Relaxed structures: Fm-3m Au(100) on Fm-3m CdO(100)

5 cells of Au(100) on 4 of CdO(100), with [031] along [011]; the film is strained by +2.4% and +2.4% in the plane and −4.5% along its normal. The learned potential PET-MAD placed the film on the substrate, for up to three pairs of terminations. DFT then relaxed up to 6 Å on each side of the interface, with the rest of the substrate held and the rest of the film rigid, and the same atoms of each slab alone.

The interface (Au30Cd40O40), relaxed in r2SCAN+rVV10:
110
Lattice="6.6548 0 0 0 6.6548 0 0 0 48" pbc="T T F"
Cd 1.665 1.662 7.275
Cd 4.992 1.662 7.275
O 0 3.326 7.268
O 3.327 3.326 7.268
Cd 1.665 4.989 7.275
Cd 4.992 4.989 7.275
O 0 6.654 7.268
O 3.327 6.654 7.268
O 1.66 1.662 9.611
O 4.987 1.662 9.611
Cd 3.325 3.325 9.599
Cd 6.652 3.325 9.599
O 1.66 4.989 9.611
O 4.987 4.989 9.611
Cd 3.325 6.653 9.599
Cd 6.652 6.653 9.599
O 0 0 11.94
O 3.327 0 11.94
Cd 1.664 1.664 11.94
Cd 4.991 1.664 11.94
O 0 3.327 11.94
O 3.327 3.327 11.94
Cd 1.664 4.991 11.94
Cd 4.991 4.991 11.94
Cd 0 0 14.292
Cd 3.327 0 14.292
O 1.664 1.664 14.292
O 4.991 1.664 14.292
Cd 0 3.327 14.292
Cd 3.327 3.327 14.292
O 1.664 4.991 14.292
O 4.991 4.991 14.292
O 0 0 16.645
O 3.327 0 16.645
Cd 1.664 1.664 16.645
Cd 4.991 1.664 16.645
O 0 3.327 16.645
O 3.327 3.327 16.645
Cd 1.664 4.991 16.645
Cd 4.991 4.991 16.645
Cd 0 0 18.998
Cd 3.327 0 18.998
O 1.664 1.664 18.998
O 4.991 1.664 18.998
Cd 0 3.327 18.998
Cd 3.327 3.327 18.998
O 1.664 4.991 18.998
O 4.991 4.991 18.998
O 0 0 21.351
O 3.327 0 21.351
Cd 1.664 1.664 21.351
Cd 4.991 1.664 21.351
O 0 3.327 21.351
O 3.327 3.327 21.351
Cd 1.664 4.991 21.351
Cd 4.991 4.991 21.351
Cd 0 0 23.704
Cd 3.327 0 23.704
O 1.664 1.664 23.704
O 4.991 1.664 23.704
Cd 0 3.327 23.704
Cd 3.327 3.327 23.704
O 1.664 4.991 23.704
O 4.991 4.991 23.704
O 0.003 0.028 26.046
Cd 1.669 1.67 26.04
Cd 4.98 1.672 26.039
O 0 3.311 26.047
Cd 1.666 4.997 26.017
Cd 4.983 4.996 26.009
O 3.323 0.025 26.06
O 3.318 3.317 26.061
O 1.652 5.005 28.298
O 4.995 5.002 28.272
O 1.66 1.685 28.43
O 4.976 1.673 28.399
Cd 6.623 3.349 28.359
Cd 3.297 3.382 28.416
Cd 0.009 6.644 28.353
Cd 3.358 6.644 28.407
Au 1.946 1.162 30.777
Au 4.724 2.494 30.81
Au 3.334 5.138 30.904
Au 0.683 3.915 30.993
Au 5.94 6.439 31.024
Au 3.93 0.549 32.819
Au 0.011 1.846 32.838
Au 2.683 3.125 32.816
Au 5.275 4.427 32.874
Au 1.37 5.904 32.863
Au 1.973 1.198 34.846
Au 4.661 2.48 34.837
Au 0.677 3.864 34.792
Au 3.318 5.164 34.817
Au 5.955 6.486 34.781
Au 3.982 0.511 36.776
Au 6.644 1.842 36.776
Au 2.651 3.173 36.776
Au 5.313 4.504 36.776
Au 1.321 5.835 36.776
Au 1.986 1.175 38.761
Au 4.648 2.506 38.761
Au 0.655 3.837 38.761
Au 3.317 5.168 38.761
Au 5.979 6.498 38.761
Au 3.984 0.51 40.707
Au 6.645 1.841 40.707
Au 2.653 3.172 40.707
Au 5.314 4.503 40.707
Au 1.322 5.834 40.707

The strained slab of Fm-3m Au(100) alone (Au30), relaxed in r2SCAN+rVV10:
30
Lattice="6.6548 0 0 0 6.6548 0 0 0 23.04" pbc="T T F"
Au 1.974 1.193 6.601
Au 4.643 2.524 6.602
Au 0.653 3.856 6.6
Au 3.309 5.185 6.601
Au 5.981 6.513 6.601
Au 3.976 0.525 8.541
Au 6.634 1.859 8.546
Au 2.643 3.187 8.548
Au 5.305 4.517 8.547
Au 1.315 5.849 8.551
Au 1.978 1.19 10.531
Au 4.638 2.521 10.532
Au 0.647 3.852 10.533
Au 3.31 5.185 10.533
Au 5.969 6.515 10.531
Au 3.974 0.525 12.509
Au 6.636 1.856 12.509
Au 2.643 3.187 12.509
Au 5.305 4.518 12.509
Au 1.312 5.849 12.509
Au 1.977 1.188 14.494
Au 4.639 2.519 14.494
Au 0.646 3.85 14.494
Au 3.308 5.181 14.494
Au 5.97 6.512 14.494
Au 3.975 0.524 16.44
Au 6.637 1.855 16.44
Au 2.644 3.186 16.44
Au 5.306 4.516 16.44
Au 1.313 5.847 16.44
